Relaxed surfaces of Sr2RhZn (Pnma)

Miller indices refer to the conventional cell with roughly a = 16.8 Å, b = 4.3 Å, c = 6.1 Å. A slab's termination, or an adsorbate's site, needn't be the most stable one. Unless it was free, the lattice is the bulk crystal's, which may come from another functional.

A (101) slab (8 Rh, 16 Sr and 8 Zn atoms), relaxed in r2SCAN:
32
Lattice="4.3082 0 0 0 17.8415 0 0 0 25.4105" pbc="T T F"
Zn 1.077 12.495 7.826
Sr 1.077 2.366 8.134
Sr 1.077 15.511 8.105
Sr 1.077 6.396 8.183
Sr 3.231 10.115 8.542
Rh 3.231 13.249 8.863
Zn 3.231 17.837 8.977
Rh 3.231 4.442 9.378
Rh 1.077 17.838 10.186
Zn 1.077 4.415 10.6
Rh 1.077 9.103 10.708
Sr 1.077 12.303 10.94
Sr 3.231 2.048 11.386
Sr 3.231 6.844 11.369
Sr 3.231 15.679 11.387
Zn 3.231 9.951 11.691
Zn 1.077 14.584 13.72
Sr 1.077 4.645 14.025
Sr 1.077 8.856 14.023
Sr 1.077 17.691 14.042
Sr 3.231 12.232 14.471
Rh 3.231 15.432 14.703
Zn 3.231 2.279 14.81
Rh 3.231 6.697 15.225
Rh 1.077 2.252 16.032
Zn 1.077 6.698 16.434
Rh 1.077 11.286 16.548
Sr 1.077 14.42 16.869
Sr 3.231 0.298 17.227
Sr 3.231 4.328 17.276
Sr 3.231 9.024 17.306
Zn 3.231 12.04 17.584

A (101) slab with O added as an adsorbate (1 O, 16 Rh, 32 Sr and 16 Zn atoms), relaxed in r2SCAN with the first 32 atoms held:
65
Lattice="8.6164 0 0 0 17.8415 0 0 0 25.4105" pbc="T T F"
Zn 1.077 12.495 6.576
Zn 5.385 12.495 6.576
Sr 1.077 2.366 6.884
Sr 5.385 2.366 6.884
Sr 1.077 6.396 6.933
Sr 5.385 6.396 6.933
Sr 1.077 15.511 6.855
Sr 5.385 15.511 6.855
Sr 3.231 10.115 7.292
Sr 7.539 10.115 7.292
Rh 3.231 13.249 7.613
Rh 7.539 13.249 7.613
Zn 3.231 17.837 7.727
Zn 7.539 17.837 7.727
Rh 3.231 4.442 8.128
Rh 7.539 4.442 8.128
Rh 1.077 17.838 8.936
Rh 5.385 17.838 8.936
Zn 1.077 4.415 9.35
Zn 5.385 4.415 9.35
Rh 1.077 9.103 9.458
Rh 5.385 9.103 9.458
Sr 1.077 12.303 9.69
Sr 5.385 12.303 9.69
Sr 3.231 2.048 10.136
Sr 7.539 2.048 10.136
Sr 3.231 6.844 10.119
Sr 7.539 6.844 10.119
Sr 3.231 15.679 10.137
Sr 7.539 15.679 10.137
Zn 3.231 9.951 10.441
Zn 7.539 9.951 10.441
Zn 5.385 14.504 12.341
Zn 1.077 14.562 12.45
Sr 5.385 4.649 12.796
Sr 1.077 4.66 12.771
Sr 1.077 8.841 12.772
Sr 5.385 8.866 12.771
Sr 1.077 17.664 12.889
Sr 5.385 17.656 12.918
Sr 3.198 12.202 13.235
Sr 7.573 12.202 13.235
Rh 3.27 15.326 13.281
Rh 7.5 15.326 13.281
Zn 3.259 2.254 13.612
Zn 7.512 2.254 13.612
Rh 3.235 6.732 13.963
Rh 7.536 6.732 13.963
Rh 1.077 2.434 14.698
Rh 5.385 2.315 14.806
Zn 1.077 6.708 15.169
Zn 5.385 6.731 15.172
Rh 1.077 11.234 15.288
Rh 5.385 11.333 15.306
Sr 5.385 14.421 15.519
Sr 1.077 14.721 15.698
Sr 3.243 4.36 16.022
Sr 7.528 4.36 16.022
Sr 3.223 9.055 16.049
Sr 7.548 9.055 16.049
Sr 2.968 0.275 16.194
Sr 7.802 0.275 16.194
Zn 3.2 12.096 16.314
Zn 7.571 12.096 16.314
O 1.077 16.894 16.462

A (101) slab with O added as an adsorbate (1 O, 16 Rh, 32 Sr and 16 Zn atoms), relaxed in r2SCAN with the first 32 atoms held:
65
Lattice="8.6164 0 0 0 17.8415 0 0 0 25.4105" pbc="T T F"
Zn 1.077 12.495 6.576
Zn 5.385 12.495 6.576
Sr 1.077 2.366 6.884
Sr 5.385 2.366 6.884
Sr 1.077 6.396 6.933
Sr 5.385 6.396 6.933
Sr 1.077 15.511 6.855
Sr 5.385 15.511 6.855
Sr 3.231 10.115 7.292
Sr 7.539 10.115 7.292
Rh 3.231 13.249 7.613
Rh 7.539 13.249 7.613
Zn 3.231 17.837 7.727
Zn 7.539 17.837 7.727
Rh 3.231 4.442 8.128
Rh 7.539 4.442 8.128
Rh 1.077 17.838 8.936
Rh 5.385 17.838 8.936
Zn 1.077 4.415 9.35
Zn 5.385 4.415 9.35
Rh 1.077 9.103 9.458
Rh 5.385 9.103 9.458
Sr 1.077 12.303 9.69
Sr 5.385 12.303 9.69
Sr 3.231 2.048 10.136
Sr 7.539 2.048 10.136
Sr 3.231 6.844 10.119
Sr 7.539 6.844 10.119
Sr 3.231 15.679 10.137
Sr 7.539 15.679 10.137
Zn 3.231 9.951 10.441
Zn 7.539 9.951 10.441
Zn 1.098 14.569 12.503
Zn 5.365 14.569 12.503
Sr 1.089 4.623 12.773
Sr 5.374 4.623 12.773
Sr 1.072 8.838 12.789
Sr 5.391 8.838 12.789
Sr 1.072 17.66 12.758
Sr 5.39 17.66 12.758
Sr 3.231 12.183 13.234
Sr 7.539 12.24 13.273
Rh 7.539 15.39 13.397
Zn 7.539 2.255 13.54
Rh 3.231 15.356 13.48
Zn 3.231 2.181 13.586
Rh 3.231 6.657 13.98
Rh 7.539 6.68 13.969
Rh 1.064 2.205 14.75
Rh 5.398 2.205 14.75
Zn 1.075 6.648 15.181
Zn 5.387 6.648 15.181
Rh 1.076 11.22 15.307
Rh 5.387 11.22 15.307
O 3.231 15.698 15.644
Sr 1.191 14.46 15.749
Sr 5.271 14.46 15.749
Sr 3.231 0.144 16.049
Sr 7.539 0.321 15.974
Sr 3.231 4.249 16.019
Sr 7.539 4.292 16.015
Sr 3.231 8.94 16.071
Sr 7.539 8.985 16.073
Zn 3.231 11.931 16.335
Zn 7.539 12.015 16.336

A (101) slab with CO added as an adsorbate (1 C, 1 O, 16 Rh, 32 Sr and 16 Zn atoms), relaxed in r2SCAN with the first 32 atoms held:
66
Lattice="8.6164 0 0 0 17.8415 0 0 0 25.4105" pbc="T T F"
Zn 1.077 12.495 6.576
Zn 5.385 12.495 6.576
Sr 1.077 2.366 6.884
Sr 5.385 2.366 6.884
Sr 1.077 6.396 6.933
Sr 5.385 6.396 6.933
Sr 1.077 15.511 6.855
Sr 5.385 15.511 6.855
Sr 3.231 10.115 7.292
Sr 7.539 10.115 7.292
Rh 3.231 13.249 7.613
Rh 7.539 13.249 7.613
Zn 3.231 17.837 7.727
Zn 7.539 17.837 7.727
Rh 3.231 4.442 8.128
Rh 7.539 4.442 8.128
Rh 1.077 17.838 8.936
Rh 5.385 17.838 8.936
Zn 1.077 4.415 9.35
Zn 5.385 4.415 9.35
Rh 1.077 9.103 9.458
Rh 5.385 9.103 9.458
Sr 1.077 12.303 9.69
Sr 5.385 12.303 9.69
Sr 3.231 2.048 10.136
Sr 7.539 2.048 10.136
Sr 3.231 6.844 10.119
Sr 7.539 6.844 10.119
Sr 3.231 15.679 10.137
Sr 7.539 15.679 10.137
Zn 3.231 9.951 10.441
Zn 7.539 9.951 10.441
Zn 1.077 14.545 12.477
Zn 5.386 14.572 12.455
Sr 1.077 17.611 12.716
Sr 1.077 4.689 12.781
Sr 5.386 4.688 12.781
Sr 1.077 8.868 12.769
Sr 5.385 8.867 12.765
Sr 5.385 17.681 12.752
Sr 3.237 12.216 13.218
Sr 7.534 12.216 13.219
Rh 3.232 15.424 13.447
Rh 7.538 15.425 13.448
Zn 3.253 2.292 13.569
Zn 7.516 2.292 13.569
Rh 3.225 6.72 13.977
Rh 7.546 6.72 13.978
Rh 5.385 2.254 14.774
Rh 1.078 2.198 14.855
Zn 1.077 6.726 15.188
Zn 5.386 6.724 15.173
Rh 1.077 11.287 15.289
Rh 5.385 11.275 15.297
Sr 1.077 14.42 15.62
Sr 5.385 14.402 15.614
Sr 3.287 0.236 15.942
Sr 7.484 0.236 15.942
Sr 3.269 4.397 16.104
Sr 7.503 4.397 16.104
Sr 3.233 9.036 16.056
Sr 7.538 9.036 16.057
Zn 3.23 12.043 16.328
Zn 7.541 12.043 16.329
C 1.078 2.624 16.606
O 1.081 3.328 17.605

A (101) slab with CO added as an adsorbate (1 C, 1 O, 16 Rh, 32 Sr and 16 Zn atoms), relaxed in r2SCAN with the first 32 atoms held:
66
Lattice="8.6164 0 0 0 17.8415 0 0 0 25.4105" pbc="T T F"
Zn 1.077 12.495 6.576
Zn 5.385 12.495 6.576
Sr 1.077 2.366 6.884
Sr 5.385 2.366 6.884
Sr 1.077 6.396 6.933
Sr 5.385 6.396 6.933
Sr 1.077 15.511 6.855
Sr 5.385 15.511 6.855
Sr 3.231 10.115 7.292
Sr 7.539 10.115 7.292
Rh 3.231 13.249 7.613
Rh 7.539 13.249 7.613
Zn 3.231 17.837 7.727
Zn 7.539 17.837 7.727
Rh 3.231 4.442 8.128
Rh 7.539 4.442 8.128
Rh 1.077 17.838 8.936
Rh 5.385 17.838 8.936
Zn 1.077 4.415 9.35
Zn 5.385 4.415 9.35
Rh 1.077 9.103 9.458
Rh 5.385 9.103 9.458
Sr 1.077 12.303 9.69
Sr 5.385 12.303 9.69
Sr 3.231 2.048 10.136
Sr 7.539 2.048 10.136
Sr 3.231 6.844 10.119
Sr 7.539 6.844 10.119
Sr 3.231 15.679 10.137
Sr 7.539 15.679 10.137
Zn 3.231 9.951 10.441
Zn 7.539 9.951 10.441
Zn 1.071 14.546 12.474
Zn 5.389 14.562 12.454
Sr 1.064 4.732 12.752
Sr 5.34 4.685 12.768
Sr 1.074 8.87 12.777
Sr 5.386 8.867 12.769
Sr 1.085 17.626 12.783
Sr 5.337 17.663 12.774
Sr 3.234 12.209 13.224
Sr 7.535 12.214 13.227
Rh 3.23 15.398 13.427
Zn 7.442 2.276 13.489
Rh 7.536 15.419 13.45
Zn 3.16 2.29 13.615
Rh 3.218 6.721 13.979
Rh 7.538 6.725 13.974
Rh 5.349 2.246 14.735
Rh 0.968 2.288 14.852
Zn 1.072 6.709 15.207
Zn 5.377 6.725 15.172
Rh 1.077 11.286 15.3
Rh 5.386 11.274 15.304
Sr 1.088 14.429 15.62
Sr 5.379 14.416 15.617
Sr 7.479 0.239 15.923
Sr 7.485 4.364 16.008
Sr 3.332 0.379 16.13
Sr 3.283 4.376 16.11
Sr 3.226 9.034 16.064
Sr 7.534 9.037 16.07
Zn 3.232 12.043 16.336
Zn 7.539 12.051 16.332
C 1.337 2.34 16.621
O 2.062 2.332 17.613

A (101) slab with CO added as an adsorbate (1 C, 1 O, 16 Rh, 32 Sr and 16 Zn atoms), relaxed in r2SCAN with the first 32 atoms held:
66
Lattice="8.6164 0 0 0 17.8415 0 0 0 25.4105" pbc="T T F"
Zn 1.077 12.495 6.576
Zn 5.385 12.495 6.576
Sr 1.077 2.366 6.884
Sr 5.385 2.366 6.884
Sr 1.077 6.396 6.933
Sr 5.385 6.396 6.933
Sr 1.077 15.511 6.855
Sr 5.385 15.511 6.855
Sr 3.231 10.115 7.292
Sr 7.539 10.115 7.292
Rh 3.231 13.249 7.613
Rh 7.539 13.249 7.613
Zn 3.231 17.837 7.727
Zn 7.539 17.837 7.727
Rh 3.231 4.442 8.128
Rh 7.539 4.442 8.128
Rh 1.077 17.838 8.936
Rh 5.385 17.838 8.936
Zn 1.077 4.415 9.35
Zn 5.385 4.415 9.35
Rh 1.077 9.103 9.458
Rh 5.385 9.103 9.458
Sr 1.077 12.303 9.69
Sr 5.385 12.303 9.69
Sr 3.231 2.048 10.136
Sr 7.539 2.048 10.136
Sr 3.231 6.844 10.119
Sr 7.539 6.844 10.119
Sr 3.231 15.679 10.137
Sr 7.539 15.679 10.137
Zn 3.231 9.951 10.441
Zn 7.539 9.951 10.441
Zn 5.385 14.601 12.447
Zn 1.077 14.595 12.469
Sr 1.077 8.818 12.747
Sr 5.385 8.848 12.748
Sr 1.077 4.656 12.765
Sr 5.385 4.652 12.755
Sr 1.077 17.715 12.807
Sr 5.385 17.712 12.801
Sr 3.257 12.27 13.231
Sr 7.514 12.27 13.231
Rh 3.231 15.447 13.449
Rh 7.539 15.447 13.449
Zn 3.232 2.3 13.563
Zn 7.539 2.3 13.563
Rh 3.222 6.707 13.949
Rh 7.548 6.708 13.949
Rh 1.077 2.279 14.784
Rh 5.385 2.29 14.785
Zn 5.385 6.697 15.148
Zn 1.077 6.713 15.166
Rh 5.385 11.266 15.215
Sr 1.077 14.511 15.647
Sr 5.385 14.545 15.578
Sr 3.237 0.38 16.014
Sr 7.534 0.38 16.014
Sr 3.232 4.362 16.023
Sr 7.538 4.362 16.023
Rh 1.077 11.258 15.997
Sr 3.29 8.993 16.103
Sr 7.48 8.992 16.104
Zn 3.388 12.11 16.372
Zn 7.383 12.109 16.372
C 1.074 10.447 17.618
O 1.07 9.934 18.68
